Relaxed point defects in MgH4Cl2O10 (C2/m)

Each is one defect in a periodic cell, named by the atoms that it adds and removes. Nearby atoms may have rearranged, and its site needn't be the most stable one. Unless it was free, the lattice is the bulk crystal's, which may come from another functional.

One O vacancy (Cl12H24Mg6O59), relaxed in r2SCAN+rVV10:
101
Lattice="-3.2913 0 9.9387 6.9759 -7.8487 0.0069 17.243 0 -9.925" pbc="T T T"
H 21.804 -7.069 -8.895
O 17.471 -1.634 -8.616
O 17.9 -3.925 -8.266
Cl 18.52 -2.594 -8.274
O 20.936 -5.461 -7.956
Cl 14.395 -2.577 -6.608
H 17.685 -4.764 -6.492
O 15.129 -3.84 -6.543
O 15.332 -1.515 -6.262
H 17.969 -6.045 -5.659
O 17.381 -5.281 -5.73
O 20.274 -5.249 -5.683
O 13.298 -2.6 -5.69
Mg 15.48 -5.271 -5.07
O 10.885 0 -4.423
O 13.641 -5.233 -4.282
O 13.703 0 -4.321
H 13.086 -6.012 -4.155
H 13.095 -4.457 -4.1
H 20.178 -7.073 -4.033
H 13.202 -0.776 -4.04
O 15.809 -3.728 -3.687
O 15.968 -6.671 -3.61
O 8.992 -1.177 -3.617
O 15.996 -1.408 -3.371
Cl 9.829 0 -3.437
Cl 16.745 -2.662 -3.348
O 19.337 -5.092 -2.954
O 12.361 -2.757 -2.961
O 5.086 0 -2.796
O 10.353 0 -2.107
O 10.246 -4.973 -2.018
Cl 12.807 -2.609 -1.607
O 13.522 -1.346 -1.503
Cl 5.701 0 -1.503
O 13.544 -6.674 -1.394
O 6.568 -1.175 -1.401
O 6.78 -4.174 -1.299
O 13.756 -3.675 -1.293
H 16.366 -4.479 -1.085
H 9.39 -3.37 -1.092
H 16.466 -6.01 -0.815
H 9.49 -1.839 -0.821
O 15.897 -5.238 -0.708
O 18.695 -5.208 -0.666
O 8.921 -2.611 -0.715
O 11.719 -2.641 -0.673
H 9.433 -7.072 -0.615
H 2.457 -0.776 -0.622
O 1.904 0 -0.469
O 4.736 0 -0.446
Mg 14.035 -5.237 0.025
Mg 7.059 -2.612 0.018
Mg 13.907 0 0.038
O 9.193 0 0.543
O 9.296 -5.288 0.676
H 11.592 -4.361 0.688
H 4.616 -3.487 0.681
O 2.32 -2.56 0.669
O 12.033 0 0.748
O 12.172 -5.13 0.762
O 5.196 -2.719 0.755
H 11.537 -0.779 1.037
O 7.204 -6.214 1.316
O 14.336 -6.674 1.48
O 7.36 -1.175 1.474
H 11.908 -5.614 1.56
H 4.932 -2.235 1.553
Cl 8.22 0 1.599
Cl 8.253 -5.255 1.657
O 7.633 -3.924 1.666
O 10.669 -2.388 1.976
O 8.818 0 2.894
O 8.746 -5.534 2.97
O 1.77 -2.315 2.963
O 11.73 -6.648 3.318
Cl 4.128 -5.272 3.323
O 4.754 -1.2 3.311
Cl 3.844 0 3.286
O 4.862 -4.008 3.389
H 7.418 -3.085 3.44
O 5.065 -6.333 3.67
H 7.791 -7.071 4.244
O 7.114 -2.568 4.201
H 0.815 -0.778 4.237
H 7.701 -1.804 4.273
O 0.246 0 4.304
O 3.089 0 4.546
Mg 5.213 -2.578 4.862
Mg -1.608 0 5.069
O 7.545 -5.235 5.632
O 0.569 -2.614 5.625
O 3.374 -2.616 5.65
H 2.828 -3.392 5.832
H 2.819 -1.837 5.776
O 5.541 -4.121 6.245
O 5.729 -6.441 6.561
Cl 6.478 -5.187 6.584
O -0.021 -2.876 7.914
Cl 2.539 -5.239 8.324
O 3.255 -6.502 8.429

One Mg vacancy (Cl12H24Mg5O60, net moment 2 μB), relaxed in r2SCAN+rVV10:
101
Lattice="-3.2913 0 9.9387 6.9759 -7.8487 0.0069 17.243 0 -9.925" pbc="T T T"
Cl 18.427 -2.588 -8.274
O 17.432 -1.551 -8.014
O 20.812 -5.264 -7.815
Cl 14.508 -2.569 -6.813
O 14.978 -1.213 -6.55
O 15.438 -3.5 -6.186
H 17.925 -6.237 -5.968
O 17.519 -5.411 -5.659
H 18.246 -4.805 -5.479
Mg 15.634 -5.248 -5.035
O 13.694 -5.203 -4.494
O 17.851 -2.768 -4.411
H 13.028 -0.539 -4.362
O 20.71 -7.739 -4.263
H 13.262 -4.403 -4.165
H 13.237 -5.955 -4.096
O 10.912 -0.067 -3.985
O 15.751 -6.908 -3.748
O 15.884 -1.659 -3.68
O 11.024 -5.114 -3.646
H 20.503 -7.207 -3.477
O 16.068 -3.995 -3.443
Cl 16.829 -2.739 -3.403
O 12.93 -2.605 -3.312
O 9.048 -1.344 -3.275
Cl 9.708 -0.044 -3.213
O 5.575 -0.05 -3.132
O 18.848 -5.165 -2.733
Cl 12.818 -2.57 -1.883
O 16.944 -7.588 -1.828
Cl 12.808 -7.726 -1.718
O 9.694 -5.068 -1.684
O 13.6 -6.503 -1.571
O 6.499 -3.996 -1.476
O 13.269 -1.179 -1.506
O 11.494 -2.763 -1.425
O 13.743 -3.51 -1.3
O 6.653 -0.988 -1.258
O 11.602 -7.633 -0.962
H 16.412 -5.92 -1.039
H 16.382 -4.362 -0.982
H 9.245 -3.397 -0.953
H 8.049 -7.101 -0.841
O 15.964 -5.16 -0.631
O 8.807 -2.69 -0.454
O 19.04 -5.587 -0.401
H 9.453 -1.994 -0.28
O 8.771 -7.354 -0.222
Mg 14.059 -5.222 0.004
Mg 6.868 -2.625 0.017
H 1.715 -0.469 -0.029
H 19.21 -7.378 0.053
O 12.155 -0.493 0.245
H 11.472 -5.851 0.297
O 1.886 -2.262 0.426
O 12.118 -5.156 0.473
O 4.963 -2.687 0.652
H 12.877 -0.746 0.865
H 11.681 -4.449 0.973
H 4.544 -3.486 1.002
O 9.323 -0.212 0.978
H 4.517 -1.928 1.063
O 14.273 -6.858 1.28
O 7.184 -4.334 1.325
O 9.433 -5.084 1.447
O 7.656 -6.667 1.529
O 14.426 -3.853 1.498
O 7.327 -1.343 1.591
O 11.23 -2.779 1.707
Cl 8.119 -0.12 1.737
O 3.988 -0.259 1.848
Cl 8.109 -5.277 1.906
O 2.074 -2.683 2.758
Cl 11.222 -7.803 3.233
O 15.355 -7.796 3.15
O 11.88 -6.502 3.296
O 7.997 -5.242 3.336
Cl 4.099 -5.108 3.426
O 4.86 -3.852 3.465
H 0.423 -0.642 3.5
O 5.044 -6.188 3.703
O 9.904 -2.734 3.673
O 5.18 -0.938 3.769
O 10.018 -7.782 4.004
H 7.691 -1.892 4.116
H 7.666 -3.444 4.184
O 0.216 -0.108 4.285
H 7.902 -7.314 4.388
O 3.078 -5.078 4.435
O 7.235 -2.644 4.515
Mg 5.33 -7.848 4.978
Mg 5.295 -2.598 5.056
H 2.684 -3.044 5.5
O 3.41 -2.436 5.68
H 3.003 -1.611 5.988
O 5.491 -4.346 6.208
O 5.947 -6.633 6.573
Cl 6.419 -5.277 6.837
O 0.115 -2.583 7.839
O 3.492 -6.298 8.036
Cl 2.497 -5.26 8.297

S in place of one Cl atom (Cl9H20Mg5O50S, atomic moments summing to 0.9 μB), loosely relaxed in r2SCAN+rVV10:
85
Lattice="8.6215 2.6162 -4.9625 -6.9759 7.8487 -0.0069 5.3303 7.8487 4.9762" pbc="T T T"
Mg 1.665 10.452 -4.924
H 6.055 7.116 -4.337
O 3.934 7.869 -4.296
H 6.239 3.422 -3.981
O 1.944 8.913 -3.569
O 2.13 6.573 -3.469
Cl 9.856 5.228 -3.4
O 2.13 11.831 -3.442
Cl 2.877 7.813 -3.338
O 5.352 10.394 -3.059
O 5.221 5.127 -2.895
O 3.412 13.241 -2.095
O 3.408 2.661 -2.03
O 3.356 7.891 -1.993
S 5.827 10.501 -1.655
Cl 5.741 5.239 -1.569
Cl -1.205 7.904 -1.611
O 6.537 6.452 -1.487
O -0.414 6.684 -1.499
O -0.301 9.017 -1.363
O 6.491 11.764 -1.431
O 6.706 14.632 -1.357
O 6.634 4.115 -1.316
O 6.695 9.393 -1.304
H 2.351 6.005 -0.959
H 9.417 7.056 -0.951
O 4.521 10.429 -0.954
H 2.416 4.448 -0.85
H -4.567 8.609 -0.864
H 9.391 8.62 -0.895
H 2.381 9.671 -0.873
O 1.844 5.217 -0.707
O -5.085 7.812 -0.676
O 8.887 7.819 -0.677
H 9.4 12.218 -0.676
O 8.886 13.04 -0.685
O 4.7 5.263 -0.579
O -2.248 7.892 -0.627
O 1.872 10.449 -0.6
H 2.487 11.197 -0.564
O 4.736 15.676 -0.583
Mg -0.053 5.213 -0.057
Mg 6.986 7.862 -0.029
Mg 6.997 13.083 -0.001
Mg 0.008 10.468 0.084
O 2.219 13.044 0.543
O 2.255 2.605 0.552
O -1.932 5.231 0.622
O 2.217 7.803 0.642
O 9.243 10.471 0.623
H 4.566 7.034 0.702
O 5.096 7.845 0.67
O -1.883 10.485 0.73
O 12.08 10.492 0.724
O 5.119 13.121 0.745
H 4.574 13.921 0.691
H -2.464 9.71 0.754
H -2.415 6.029 0.889
H 4.522 8.575 0.947
H 11.529 9.711 0.89
H -2.429 11.26 0.93
O 0.283 3.686 1.299
O 0.268 6.67 1.378
O 7.309 11.569 1.413
O 0.295 14.16 1.364
O 0.376 9 1.535
O 7.425 9.223 1.501
Cl 1.175 7.784 1.62
Cl 8.211 10.441 1.619
O 0.498 11.827 1.619
H 4.88 12.661 1.57
Cl 1.253 13.092 1.597
O 3.603 10.224 2.028
O 3.616 15.849 2.034
O 3.604 5.159 2.062
O 1.856 13.25 2.878
O 1.678 7.676 2.954
Cl 4.116 10.443 3.343
O 4.837 11.725 3.341
Cl -2.855 13.107 3.382
O 4.868 6.499 3.504
H 0.529 10.92 3.484
O 5.099 9.414 3.648
H 0.805 14.894 4.105
O 3.096 10.461 4.341

S in place of one Cl atom (Cl23H48Mg12O120S, charge -1), loosely relaxed in r2SCAN+rVV10:
204
Lattice="-3.6846 7.8487 -9.9456 -3.6846 -7.8487 -9.9456 -13.9518 0 -0.0137" pbc="T T T"
Mg -21.194 -0.032 -19.755
H -18.608 -0.045 -19.488
O -12.016 -0.003 -19.267
O -9.146 0.045 -19.116
Cl -13.044 0 -18.268
O -20.665 1.31 -18.242
O -17.55 -0.287 -18.071
O -12.515 0.091 -16.944
S -17.188 0.085 -16.699
O -16.511 1.422 -16.729
Cl -10.217 -2.601 -16.527
Cl -10.151 2.603 -16.544
O -9.366 -1.435 -16.34
O -16.223 -0.895 -16.166
O -9.189 1.569 -16.197
H -13.526 -1.943 -15.854
H -6.828 -1.194 -15.929
O -18.359 0.175 -15.812
H -13.531 1.804 -15.836
O -14.102 -2.7 -15.67
H -6.221 0.196 -15.702
O -7.057 -0.302 -15.618
O -14.058 2.593 -15.639
O -11.234 2.609 -15.606
O -11.259 -2.605 -15.546
Mg -16.009 2.621 -15.172
Mg -16.006 -2.503 -15.057
Mg -8.884 -0.026 -14.877
H -18.377 1.786 -14.85
O -17.881 2.566 -14.533
O -17.869 -2.388 -14.34
H -18.368 -1.553 -14.337
O -13.612 0.022 -14.273
O -10.798 0.037 -14.252
O -6.706 2.643 -14.207
H -18.496 3.209 -14.161
O -6.751 -2.81 -14.106
H -11.37 -0.732 -14.112
H -11.332 0.826 -14.073
H -11.44 -4.531 -14.015
H -18.451 -3.085 -14.005
H -11.461 4.556 -14.021
O -15.815 -4.184 -13.763
O -15.731 0.987 -13.823
O -8.811 3.604 -13.679
O -8.764 -3.87 -13.468
O -15.625 3.916 -13.53
O -8.633 -1.532 -13.437
O -15.364 -1.306 -13.406
Cl -14.743 0.011 -13.391
O -8.449 1.304 -13.356
Cl -14.832 -5.163 -13.314
Cl -7.807 2.612 -13.302
Cl -14.859 5.138 -13.328
Cl -7.867 -2.748 -13.22
O -5.496 -0.265 -12.986
O -12.224 -2.785 -12.91
O -12.319 2.616 -12.903
O -5.377 5.388 -12.882
O -14.419 -4.836 -11.986
O -14.353 0.295 -12.037
O -14.455 5.191 -11.956
O -7.406 2.853 -11.948
O -7.461 -2.79 -11.847
Cl -4.998 -0.023 -11.675
O -4.325 1.266 -11.66
O -18.189 -3.998 -11.629
Cl -11.844 -2.552 -11.552
Cl -11.863 2.758 -11.556
Cl -4.845 5.345 -11.558
O -11.02 -6.458 -11.45
Cl -4.847 -5.324 -11.548
O -11.194 -1.251 -11.487
O -11.116 4.008 -11.467
O -17.963 4.155 -11.427
O -17.938 6.508 -11.376
O -17.95 -1.032 -11.346
O -10.928 1.676 -11.252
O -10.854 -3.552 -11.155
O -17.766 -6.264 -11.145
H -15.338 -3.479 -11.107
H -15.323 1.722 -11.064
H -15.284 -1.923 -10.958
H -8.233 -4.39 -10.881
H -15.289 3.278 -10.885
H -8.297 4.415 -10.879
H -8.182 -5.952 -10.794
H -8.327 0.805 -10.781
O -15.809 -2.706 -10.741
O -12.959 -2.595 -10.661
H -8.302 -0.756 -10.736
O -6.052 -0.036 -10.701
O -15.827 2.486 -10.73
H -8.179 5.969 -10.736
O -5.92 -5.32 -10.6
O -8.707 -5.174 -10.556
O -8.858 0.021 -10.579
O -12.935 2.756 -10.612
O -8.764 5.213 -10.582
O -5.874 5.329 -10.559
Mg -3.734 -2.664 -10.071
Mg -3.784 2.532 -10.111
Mg -10.601 -5.171 -9.878
Mg -10.756 0.058 -9.939
Mg -10.67 5.323 -9.93
O -5.611 -2.615 -9.38
O -5.673 2.586 -9.42
H -13.155 -4.556 -9.301
O -15.422 -0.061 -9.344
O -12.64 0.1 -9.296
O -8.472 2.607 -9.296
O -12.553 5.477 -9.302
O -15.285 -5.151 -9.177
O -8.385 -2.46 -9.223
H -6.149 -1.831 -9.193
H -6.2 1.81 -9.172
O -12.436 -5.186 -9.147
H -6.136 -3.394 -9.147
H -13.165 -0.684 -9.074
H -6.154 3.373 -9.126
H -13.116 4.709 -9.133
O -15.388 4.984 -9.111
H -5.998 -7.01 -9.019
H -13.123 0.876 -8.955
H -6.036 7.123 -9.048
H -12.982 6.246 -8.852
O -3.529 -4.314 -8.83
O -3.58 0.887 -8.835
O -10.514 -1.59 -8.666
O -10.458 3.695 -8.617
O -10.261 -6.729 -8.548
O -3.226 -1.412 -8.495
O -3.404 3.809 -8.528
O -3.424 6.152 -8.52
Cl -16.534 -0.105 -8.449
O -10.271 1.365 -8.393
O -10.142 6.627 -8.416
H -12.655 -5.69 -8.325
Cl -16.427 -5.19 -8.331
O -10.046 -3.873 -8.332
Cl -9.472 -2.542 -8.294
Cl -9.526 2.615 -8.328
Cl -16.542 4.986 -8.278
O -6.955 0.006 -8.068
O -13.958 -2.484 -7.963
O -6.922 -5.453 -7.938
O -13.945 2.316 -7.9
O -7.042 5.267 -7.916
O -16.148 0.132 -7.091
O -16.115 -4.8 -6.99
O -9.046 -2.277 -6.954
O -9.021 2.765 -6.999
O -16.2 4.988 -6.882
Cl -6.516 0.023 -6.707
O -5.77 -3.968 -6.559
Cl -13.454 -2.419 -6.629
Cl -13.508 2.664 -6.582
O -12.913 3.991 -6.632
O -12.722 -1.164 -6.486
O -5.681 -1.144 -6.471
O -5.682 1.199 -6.51
O -12.493 -3.497 -6.415
O -5.693 4.067 -6.422
O -12.461 1.733 -6.161
H -2.998 -3.411 -6.089
H -9.89 -0.751 -5.873
H -2.954 1.761 -5.908
H -2.919 3.326 -5.881
H -9.798 -4.485 -5.804
H -2.876 -1.884 -5.755
O -7.609 0.041 -5.791
H -9.883 4.345 -5.819
O -3.451 -2.657 -5.664
O -14.497 -2.492 -5.654
H -9.806 0.796 -5.66
O -14.584 2.641 -5.643
O -3.453 2.551 -5.643
O -10.372 0.02 -5.531
Mg -5.345 -2.629 -5.04
Mg -5.347 2.568 -5.008
Mg -12.274 0.076 -4.904
O -7.234 -2.543 -4.363
O -3.088 -0.061 -4.352
O -7.245 2.549 -4.372
O -10.056 -2.667 -4.276
O -14.165 0.086 -4.255
O -10.031 2.655 -4.268
H -7.677 -1.729 -4.066
H -14.683 -0.712 -4.07
H -7.696 1.749 -4.049
H -14.68 0.852 -3.941
O -12.062 -1.582 -3.647
O -5.021 1.069 -3.589
O -4.944 -1.275 -3.542
Cl -4.138 -0.072 -3.382
O -11.793 1.381 -3.345
O -8.244 0.028 -3.159
O -1.623 2.188 -2.914
O -3.648 -0.032 -2.041
Cl -8.033 0.135 -1.735
O -7.141 -0.944 -1.33
H -11.499 -0.731 -0.979
O -9.251 0.088 -1.017
O -11.9 -0.149 -0.317
